Relaxed structures from a DFT study of In on Ga's site at the threading mixed (a+c) dislocation in GaN (P63mc)

They can include metastable forms and reference structures, such as a clean host or a free molecule. Learned potentials proposed many of the starting structures, and made any amorphous part.

The defect in the dipole's cell (Ga335InN336, charge +2), relaxed in r2SCAN:
672
Lattice="19.2073 -19.3712 2.4399 18.9034 19.3712 -3.2153 0 0 10.3674" pbc="T T T"
N 21.715 9.215 -1.775
N 16.976 11.984 -1.847
N 23.345 11.996 -1.793
N 15.538 14.829 -1.777
N 20.182 11.982 -1.749
N 18.755 14.765 -1.643
N 21.936 14.763 -1.63
Ga 28.04 7.455 -1.522
Ga 13.695 10.137 -1.517
Ga 15.303 7.282 -1.364
Ga 26.45 10.165 -1.379
N 20.64 17.536 -1.424
N 17.466 17.568 -1.43
Ga 16.907 10.11 -1.257
Ga 15.371 12.934 -1.284
Ga 24.91 7.43 -1.209
Ga 23.302 10.161 -1.181
Ga 24.941 12.917 -1.186
Ga 26.612 4.727 -1.14
Ga 18.552 7.348 -1.133
Ga 21.757 7.391 -1.086
Ga 20.122 10.132 -1.141
Ga 18.592 12.896 -1.113
Ga 21.783 12.907 -1.084
Ga 17.189 15.694 -0.977
Ga 20.333 4.615 -0.912
Ga 23.502 4.656 -0.944
Ga 20.378 15.673 -0.927
Ga 28.59 2.11 -0.808
Ga 25.441 1.933 -0.704
Ga 19.095 18.453 -0.705
Ga 35.354 0.976 -0.628
Ga 32.23 1.27 -0.618
Ga 19.137 1.826 -0.624
Ga 22.292 1.872 -0.637
Ga 30.313 -0.444 -0.516
Ga 27.318 -0.763 -0.355
N 32.568 4.782 -0.4
Ga 24.198 -0.879 -0.331
N 7.083 4.644 -0.275
Ga 12.855 0.542 -0.128
Ga 34.176 3.789 -0.128
N 10.357 4.576 -0.101
N 8.864 7.399 -0.052
Ga 26.174 -3.629 0.011
Ga 9.88 0.844 0.034
Ga 6.731 0.915 0.044
In 29.558 -3.464 0.137
Ga 3.572 0.922 0.054
N 10.526 10.209 0.118
N 29.547 4.804 0.244
N 12.121 7.323 0.239
N 31.542 -4.465 0.262
Ga 16.795 -3.796 0.308
Ga 5.444 3.699 0.267
Ga 8.652 3.668 0.339
N 13.722 4.403 0.425
N 27.977 7.475 0.418
Ga 7.21 6.473 0.46
N 13.728 10.171 0.452
Ga 11.926 3.579 0.567
N 15.331 7.278 0.608
N 26.407 10.188 0.565
N 12.208 -4.761 0.723
Ga 31.187 4.093 0.679
Ga 10.427 6.417 0.654
N 24.889 7.422 0.736
N 16.922 10.119 0.707
N 15.382 12.961 0.68
Ga 15.399 -6.587 0.822
Ga 31.32 -6.358 0.815
N 26.59 4.694 0.802
N 18.566 7.329 0.83
N 20.118 10.135 0.815
N 23.28 10.17 0.769
N 18.579 12.916 0.846
N 24.898 12.95 0.763
N 10.646 -7.431 0.877
N 17.125 4.501 0.935
Ga 29.603 6.613 0.865
N 21.759 7.376 0.868
Ga 12.083 9.204 0.89
N 21.755 12.93 0.869
N 33.494 -1.671 1.018
N 20.36 4.581 1.048
N 23.519 4.625 1.007
Ga 13.675 6.291 1.036
Ga 28.017 9.278 1.05
N 17.143 15.724 0.982
N 20.333 15.705 1.028
N 28.654 2.014 1.147
Ga 13.707 12.047 1.113
N 7.554 -7.384 1.231
Ga 13.856 -4.043 1.171
Ga 15.285 9.169 1.21
N 19.046 18.493 1.248
Ga 12.28 -6.582 1.326
N 9.23 -4.663 1.267
Ga 33.184 -3.563 1.289
N 35.365 1.023 1.33
N 32.244 1.324 1.32
N 19.164 1.78 1.335
N 22.329 1.835 1.321
N 25.494 1.878 1.256
Ga 26.498 6.54 1.301
Ga 24.878 9.253 1.335
N 30.298 -0.557 1.408
N 16.006 1.636 1.354
Ga 28.188 3.846 1.388
Ga 16.956 6.398 1.415
Ga 18.516 9.197 1.414
Ga 16.945 11.977 1.371
Ga 23.343 11.994 1.441
Ga 15.463 14.793 1.431
Ga 10.693 -9.238 1.488
N 6.167 -4.605 1.496
Ga 23.369 6.484 1.514
Ga 21.719 9.227 1.456
Ga 20.165 11.976 1.477
N 11.2 -1.987 1.569
N 24.238 -0.921 1.624
N 27.377 -0.854 1.602
Ga 15.6 3.511 1.592
Ga 20.19 6.451 1.551
Ga 18.716 14.743 1.578
Ga 21.909 14.747 1.599
N 8.061 -1.849 1.686
N 14.756 -1.373 1.701
N 17.898 -1.057 1.718
N 21.076 -0.963 1.657
Ga 18.809 3.653 1.746
Ga 25.13 3.74 1.672
Ga 9.164 -6.505 1.776
Ga 10.832 -3.826 1.848
N 4.902 -1.83 1.763
Ga 35.154 -0.86 1.753
N 12.831 0.569 1.802
Ga 21.993 3.701 1.765
N 34.14 3.862 1.804
Ga 17.436 17.534 1.793
Ga 20.607 17.514 1.803
N 23.028 -3.708 1.938
Ga 32.114 -0.593 1.878
N 19.868 -3.749 2.013
N 26.248 -3.668 1.978
N 3.599 0.944 2.009
N 6.76 0.941 1.998
N 9.898 0.882 1.987
Ga 23.963 0.955 2.037
Ga 27.154 1.046 1.973
Ga 30.386 1.537 2.025
N 23.072 -14.722 2.124
Ga 7.766 -3.708 2.135
Ga 17.668 0.831 2.103
Ga 20.802 0.912 2.074
Ga 33.863 2.007 2.121
N 19.903 -14.719 2.188
N 21.621 -6.486 2.182
N 24.817 -6.456 2.167
N 16.766 -3.883 2.245
Ga 14.655 0.578 2.249
N 5.472 3.722 2.224
N 21.631 -11.978 2.267
N 24.83 -11.966 2.255
N 23.27 -9.223 2.259
N 26.489 -9.196 2.327
N 28.061 -6.399 2.328
Ga 4.636 -3.69 2.257
N 29.575 -3.573 2.317
N 8.687 3.7 2.301
N 16.786 -14.654 2.375
N 18.475 -11.967 2.423
N 20.093 -9.246 2.352
N 18.471 -6.539 2.363
Ga 19.552 -1.884 2.434
Ga 22.709 -1.837 2.376
Ga 25.871 -1.787 2.364
Ga 29.052 -1.646 2.37
Ga 12.877 -1.396 2.404
Ga 9.7 -1.002 2.387
N 7.235 6.492 2.421
Ga 19.617 -18.449 2.528
Ga 16.393 -2.035 2.527
Ga 3.352 -0.921 2.493
Ga 6.519 -0.928 2.454
N 11.96 3.594 2.528
N 31.055 3.746 2.493
N 16.935 -9.257 2.608
N 10.465 6.432 2.62
Ga 21.478 -15.681 2.724
N 15.333 -11.936 2.738
Ga 21.488 -4.623 2.682
Ga 24.664 -4.582 2.658
Ga 11.561 1.697 2.715
Ga 2.05 1.85 2.735
Ga 8.382 1.821 2.73
Ga 5.213 1.854 2.715
Ga 18.342 -15.674 2.833
Ga 23.236 -7.369 2.84
N 15.338 -6.561 2.761
N 31.35 -6.308 2.77
Ga 18.388 -4.686 2.849
Ga 27.929 -4.505 2.806
Ga 32.671 4.675 2.848
N 29.544 6.54 2.803
Ga 20.064 -12.917 2.937
Ga 23.223 -12.905 2.853
Ga 21.697 -10.152 2.934
Ga 24.873 -10.123 2.914
Ga 20.088 -7.411 2.943
Ga 26.438 -7.325 2.903
Ga 7.098 4.619 2.947
N 12.116 9.2 2.863
Ga 28.084 -10.111 3.049
N 13.785 -9.239 2.999
N 13.723 -3.791 2.993
N 13.734 6.297 3.014
N 27.971 9.247 2.99
Ga 18.553 -10.163 3.11
Ga 10.356 4.535 3.11
N 13.72 12.07 3.084
Ga 16.941 -12.883 3.167
N 12.202 -11.894 3.183
Ga 16.97 -7.444 3.225
Ga 29.678 -7.278 3.17
N 33.122 -3.542 3.24
N 26.446 6.492 3.245
Ga 8.849 7.385 3.165
N 15.311 9.17 3.18
N 12.215 -6.524 3.267
Ga 15.323 -4.728 3.317
N 28.093 3.746 3.33
N 24.853 9.236 3.281
Ga 10.489 10.2 3.334
N 16.961 11.994 3.338
Ga 15.414 -10.145 3.435
N 10.637 -9.204 3.429
Ga 31.343 -4.412 3.388
N 16.979 6.378 3.38
Ga 12.079 7.3 3.448
N 18.528 9.194 3.375
N 21.713 9.216 3.409
N 20.177 11.985 3.434
N 23.342 11.997 3.391
N 15.481 14.843 3.402
N 15.537 3.519 3.532
Ga 29.696 4.75 3.486
N 20.179 6.427 3.507
N 23.336 6.451 3.464
N 18.738 14.768 3.539
Ga 13.832 -12.8 3.577
N 25.064 3.687 3.617
N 21.93 14.763 3.553
Ga 13.842 -7.449 3.66
N 9.108 -6.459 3.719
N 35.107 -0.819 3.705
N 18.764 3.621 3.704
N 21.942 3.657 3.718
Ga 13.764 4.422 3.658
Ga 28.04 7.453 3.662
Ga 13.682 10.161 3.653
N 10.743 -3.739 3.789
N 32.078 -0.571 3.815
Ga 15.3 7.29 3.817
Ga 26.45 10.165 3.805
N 20.634 17.537 3.759
N 17.455 17.572 3.752
Ga 12.266 -10.107 3.856
N 27.079 0.991 3.93
Ga 16.9 10.116 3.924
Ga 15.35 12.947 3.895
Ga 12.357 -4.733 3.967
N 20.745 0.862 4.027
N 23.898 0.902 3.992
N 30.293 1.369 3.953
Ga 26.612 4.724 4.043
Ga 24.91 7.429 3.974
Ga 20.119 10.133 4.042
Ga 23.301 10.161 4.003
Ga 24.94 12.916 3.998
Ga 10.709 -7.418 4.121
N 7.706 -3.657 4.082
N 17.615 0.79 4.052
N 33.848 2.091 4.068
Ga 17.085 4.556 4.147
Ga 18.549 7.35 4.05
Ga 21.756 7.391 4.098
Ga 18.584 12.898 4.07
Ga 21.78 12.908 4.1
N 4.585 -3.65 4.208
Ga 33.465 -1.732 4.228
N 14.615 0.548 4.182
Ga 23.502 4.654 4.239
Ga 17.169 15.7 4.196
N 22.652 -1.889 4.329
N 25.813 -1.839 4.317
N 28.954 -1.727 4.316
N 12.826 -1.328 4.34
N 9.65 -0.951 4.348
Ga 20.332 4.616 4.271
Ga 20.37 15.673 4.254
N 19.496 -1.938 4.388
N 3.301 -0.88 4.447
N 6.466 -0.882 4.41
Ga 28.587 2.099 4.379
N 19.637 -18.421 4.483
Ga 7.576 -7.385 4.472
Ga 9.253 -4.692 4.509
N 16.386 -2.114 4.477
Ga 22.291 1.871 4.547
Ga 25.443 1.926 4.477
Ga 19.089 18.453 4.477
N 21.431 -4.664 4.633
N 24.622 -4.618 4.615
Ga 35.346 0.972 4.555
Ga 32.219 1.259 4.566
Ga 15.985 1.717 4.575
Ga 19.136 1.826 4.559
N 21.496 -15.659 4.677
Ga 6.153 -4.622 4.732
Ga 30.315 -0.488 4.683
N 11.501 1.784 4.676
N 2 1.89 4.688
N 5.171 1.893 4.669
N 8.347 1.867 4.687
N 18.343 -15.643 4.783
N 23.234 -12.889 4.807
N 23.215 -7.385 4.795
N 18.307 -4.742 4.793
N 27.885 -4.548 4.764
Ga 11.15 -2.069 4.798
Ga 27.322 -0.781 4.826
N 32.566 4.783 4.782
N 20.055 -12.901 4.886
N 21.682 -10.15 4.885
N 24.881 -10.12 4.872
N 20.041 -7.43 4.89
N 26.444 -7.341 4.866
Ga 8.024 -1.881 4.913
Ga 14.739 -1.28 4.939
Ga 17.881 -0.993 4.94
Ga 21.048 -0.923 4.884
Ga 24.199 -0.882 4.852
N 7.083 4.645 4.909
N 28.112 -10.107 5.016
Ga 4.867 -1.852 4.992
N 16.907 -12.862 5.108
N 18.515 -10.162 5.054
N 29.717 -7.281 5.144
Ga 12.855 0.542 5.056
Ga 34.172 3.786 5.054
N 10.356 4.576 5.083
N 8.865 7.402 5.132
Ga 18.103 -17.506 5.243
N 16.897 -7.47 5.167
Ga 19.855 -3.71 5.245
Ga 22.994 -3.676 5.163
Ga 26.181 -3.627 5.195
Ga 9.879 0.844 5.218
Ga 3.57 0.921 5.238
Ga 6.73 0.915 5.227
N 15.2 -4.807 5.256
N 10.531 10.221 5.307
Ga 19.954 -14.754 5.423
Ga 23.106 -14.749 5.354
N 15.354 -10.162 5.376
Ga 21.619 -6.462 5.415
Ga 24.794 -6.43 5.395
N 31.287 -4.371 5.354
Ga 29.434 -3.526 5.416
N 29.546 4.809 5.425
N 12.121 7.323 5.422
N 13.758 -12.851 5.517
Ga 21.66 -11.99 5.5
Ga 24.837 -11.975 5.481
Ga 23.274 -9.215 5.489
Ga 26.472 -9.19 5.548
Ga 28.015 -6.379 5.549
Ga 16.795 -3.797 5.491
Ga 5.444 3.699 5.45
Ga 8.652 3.668 5.522
Ga 16.859 -14.708 5.616
Ga 20.119 -9.24 5.589
N 13.764 -7.476 5.6
Ga 18.494 -6.513 5.604
N 13.721 4.402 5.608
Ga 7.21 6.475 5.644
N 27.977 7.477 5.601
N 13.736 10.156 5.627
Ga 18.526 -11.987 5.663
N 26.407 10.189 5.749
N 12.203 -10.135 5.795
Ga 16.983 -9.27 5.85
Ga 11.925 3.579 5.75
Ga 10.427 6.417 5.837
N 15.332 7.273 5.79
Ga 31.279 -6.273 5.936
N 12.208 -4.761 5.907
Ga 31.187 4.098 5.865
N 24.888 7.424 5.92
N 16.924 10.116 5.89
N 24.899 12.95 5.946
N 15.395 12.962 5.868
Ga 15.399 -11.977 5.979
Ga 15.399 -6.587 6.006
N 26.586 4.701 5.984
Ga 29.604 6.617 6.048
N 18.566 7.328 6.013
N 20.119 10.135 5.998
N 23.28 10.17 5.952
N 18.586 12.916 6.03
N 10.646 -7.432 6.061
N 17.125 4.5 6.117
N 21.757 7.377 6.051
Ga 12.083 9.202 6.073
N 21.758 12.93 6.053
Ga 13.844 -9.271 6.242
N 33.47 -1.654 6.195
N 20.358 4.582 6.231
N 23.514 4.63 6.189
Ga 13.675 6.289 6.219
Ga 28.017 9.28 6.233
N 17.18 15.732 6.157
N 20.345 15.707 6.21
N 28.643 2.032 6.331
Ga 13.745 11.998 6.298
Ga 12.273 -11.932 6.426
N 7.554 -7.384 6.415
Ga 13.856 -4.043 6.354
Ga 33.12 -3.533 6.441
N 25.479 1.894 6.434
Ga 15.292 9.157 6.393
N 19.053 18.496 6.431
Ga 12.279 -6.583 6.509
N 9.23 -4.663 6.451
N 35.363 1.025 6.514
N 32.246 1.343 6.502
N 16.004 1.636 6.537
N 19.162 1.78 6.518
N 22.323 1.839 6.503
Ga 26.497 6.545 6.485
Ga 24.878 9.255 6.519
N 30.283 -0.483 6.599
Ga 28.186 3.86 6.569
Ga 16.957 6.395 6.598
Ga 18.519 9.195 6.598
Ga 21.72 9.227 6.64
Ga 16.959 11.97 6.555
Ga 23.344 11.993 6.625
Ga 15.544 14.791 6.624
Ga 10.693 -9.239 6.672
N 6.165 -4.605 6.68
Ga 20.19 6.451 6.735
Ga 23.367 6.487 6.697
Ga 20.169 11.974 6.661
N 11.2 -1.987 6.752
N 21.068 -0.962 6.84
N 24.22 -0.913 6.806
N 27.319 -0.8 6.767
Ga 15.6 3.511 6.776
Ga 18.739 14.743 6.763
Ga 21.917 14.747 6.783
N 4.9 -1.83 6.947
N 8.06 -1.849 6.87
N 14.755 -1.374 6.884
N 17.895 -1.057 6.902
Ga 35.143 -0.858 6.934
Ga 18.808 3.652 6.93
Ga 21.99 3.703 6.948
Ga 25.124 3.75 6.854
Ga 9.164 -6.506 6.959
Ga 10.831 -3.826 7.031
N 12.831 0.569 6.986
N 34.142 3.868 6.987
Ga 17.448 17.538 6.979
Ga 20.612 17.515 6.987
N 23.007 -3.706 7.119
N 26.179 -3.654 7.149
Ga 32.1 -0.575 7.066
N 18.049 -17.457 7.196
N 19.86 -3.749 7.196
N 3.598 0.944 7.193
N 6.76 0.941 7.182
N 9.897 0.882 7.171
Ga 23.955 0.961 7.219
Ga 27.132 1.078 7.153
Ga 30.38 1.546 7.202
N 23.072 -14.723 7.308
Ga 7.765 -3.708 7.318
N 29.346 -3.457 7.32
Ga 17.666 0.831 7.287
Ga 20.798 0.913 7.258
Ga 33.865 2.013 7.303
N 19.901 -14.72 7.372
N 24.83 -11.966 7.439
N 23.269 -9.224 7.443
N 21.619 -6.487 7.367
N 24.813 -6.455 7.354
N 16.763 -3.883 7.429
Ga 4.634 -3.69 7.44
Ga 14.654 0.578 7.432
N 5.472 3.722 7.408
N 21.631 -11.979 7.451
N 20.092 -9.247 7.536
N 26.489 -9.193 7.51
N 18.47 -6.539 7.547
N 28.06 -6.391 7.511
Ga 25.85 -1.774 7.546
Ga 28.986 -1.582 7.465
N 8.687 3.7 7.485
N 16.783 -14.656 7.559
N 18.474 -11.968 7.607
Ga 19.547 -1.883 7.618
Ga 22.698 -1.836 7.559
Ga 12.876 -1.396 7.587
Ga 9.699 -1.002 7.571
Ga 6.518 -0.928 7.638
N 7.236 6.491 7.604
Ga 19.613 -18.451 7.711
Ga 16.391 -2.035 7.711
Ga 3.35 -0.921 7.676
N 11.96 3.594 7.712
N 31.055 3.76 7.677
N 16.935 -9.257 7.792
Ga 24.633 -4.58 7.843
N 10.465 6.43 7.804
Ga 21.477 -15.682 7.908
N 15.333 -11.936 7.921
N 15.338 -6.561 7.945
N 31.388 -6.317 7.934
Ga 21.476 -4.624 7.866
Ga 27.857 -4.478 7.936
Ga 11.56 1.697 7.899
Ga 2.049 1.849 7.918
Ga 8.381 1.821 7.913
Ga 5.213 1.854 7.898
Ga 18.339 -15.675 8.017
Ga 23.223 -12.905 8.037
Ga 23.234 -7.372 8.024
Ga 18.384 -4.687 8.033
Ga 32.673 4.68 8.032
N 29.544 6.545 7.986
N 12.12 9.197 8.046
Ga 20.063 -12.918 8.12
Ga 21.696 -10.153 8.118
Ga 24.874 -10.123 8.097
Ga 20.087 -7.412 8.127
Ga 26.44 -7.323 8.087
Ga 7.098 4.618 8.131
Ga 28.086 -10.105 8.232
N 13.786 -9.239 8.182
N 13.722 -3.79 8.177
N 13.735 6.294 8.198
N 27.971 9.249 8.174
Ga 18.552 -10.164 8.293
Ga 10.356 4.534 8.294
Ga 8.85 7.383 8.348
N 13.751 12.03 8.268
Ga 16.94 -12.884 8.35
N 12.202 -11.893 8.367
Ga 16.969 -7.444 8.409
Ga 29.682 -7.259 8.351
N 33.218 -3.522 8.41
N 26.446 6.494 8.429
N 15.32 9.157 8.364
N 12.215 -6.524 8.45
Ga 15.321 -4.728 8.502
N 28.094 3.755 8.512
N 24.853 9.236 8.465
Ga 10.49 10.197 8.514
Ga 15.414 -10.145 8.618
N 10.637 -9.203 8.613
N 16.982 6.373 8.564
N 23.336 6.452 8.648
Ga 12.079 7.297 8.632
N 18.533 9.19 8.559
Ga 31.698 -4.605 8.74
N 15.537 3.517 8.716
Ga 29.697 4.756 8.672
N 20.181 6.425 8.691
Ga 13.832 -12.8 8.761
Ga 13.842 -7.449 8.843
N 25.063 3.692 8.801
Ga 13.765 4.421 8.843
N 9.108 -6.459 8.903
N 35.12 -0.814 8.888
N 18.765 3.62 8.888
N 21.943 3.658 8.902
Ga 12.266 -10.106 9.039
N 10.743 -3.739 8.973
N 32.085 -0.567 9.002
N 27.075 1.011 9.117
N 30.311 1.407 9.143
Ga 12.357 -4.733 9.151
N 17.615 0.79 9.236
N 20.745 0.863 9.211
N 23.898 0.906 9.177
Ga 10.709 -7.417 9.304
N 7.707 -3.657 9.265
N 33.857 2.095 9.253
Ga 17.087 4.554 9.332
N 4.59 -3.649 9.391
Ga 33.484 -1.712 9.429
N 28.934 -1.613 9.403
N 14.615 0.548 9.365
N 22.652 -1.887 9.514
N 25.816 -1.831 9.506
N 12.826 -1.329 9.524
N 9.651 -0.951 9.532
N 19.496 -1.937 9.572
N 3.304 -0.879 9.63
N 6.468 -0.882 9.594
N 19.636 -18.421 9.666
Ga 7.576 -7.384 9.655
Ga 9.254 -4.692 9.693
N 16.386 -2.114 9.661
N 21.428 -4.663 9.818
N 24.611 -4.615 9.804
Ga 15.986 1.716 9.759
N 21.496 -15.659 9.861
Ga 6.156 -4.622 9.916
N 27.821 -4.579 9.901
N 11.502 1.784 9.859
N 2.003 1.891 9.872
N 5.173 1.894 9.853
N 8.348 1.867 9.87
N 18.343 -15.642 9.966
N 23.233 -12.89 9.991
N 23.214 -7.387 9.978
N 18.306 -4.742 9.978
Ga 11.15 -2.069 9.982
N 20.055 -12.901 10.069
N 21.682 -10.15 10.069
N 24.88 -10.123 10.055
N 20.041 -7.43 10.074
N 26.44 -7.351 10.051
Ga 8.025 -1.881 10.096
Ga 14.739 -1.28 10.123
Ga 17.881 -0.993 10.124
Ga 21.048 -0.922 10.068
N 18.515 -10.161 10.238
N 28.113 -10.107 10.198
Ga 4.87 -1.852 10.175
N 16.908 -12.86 10.292
N 29.729 -7.268 10.326
Ga 18.102 -17.505 10.426
N 16.897 -7.47 10.351
N 15.199 -4.807 10.44
Ga 19.853 -3.71 10.43
Ga 22.989 -3.674 10.35
Ga 23.106 -14.749 10.537
Ga 19.955 -14.754 10.606
N 15.355 -10.16 10.56
Ga 21.619 -6.462 10.598
Ga 24.793 -6.431 10.576
N 13.759 -12.848 10.701
Ga 21.66 -11.99 10.684
Ga 24.837 -11.977 10.665
Ga 23.273 -9.215 10.673
Ga 26.47 -9.195 10.732
Ga 28.005 -6.38 10.727
Ga 16.86 -14.706 10.8
Ga 18.526 -11.986 10.846
Ga 20.119 -9.24 10.773
N 13.764 -7.475 10.784
Ga 18.494 -6.512 10.788
N 12.203 -10.134 10.979
Ga 16.984 -9.269 11.034
Ga 15.4 -11.975 11.163
Ga 13.845 -9.27 11.426
Ga 12.274 -11.93 11.61
N 18.055 -17.455 12.379
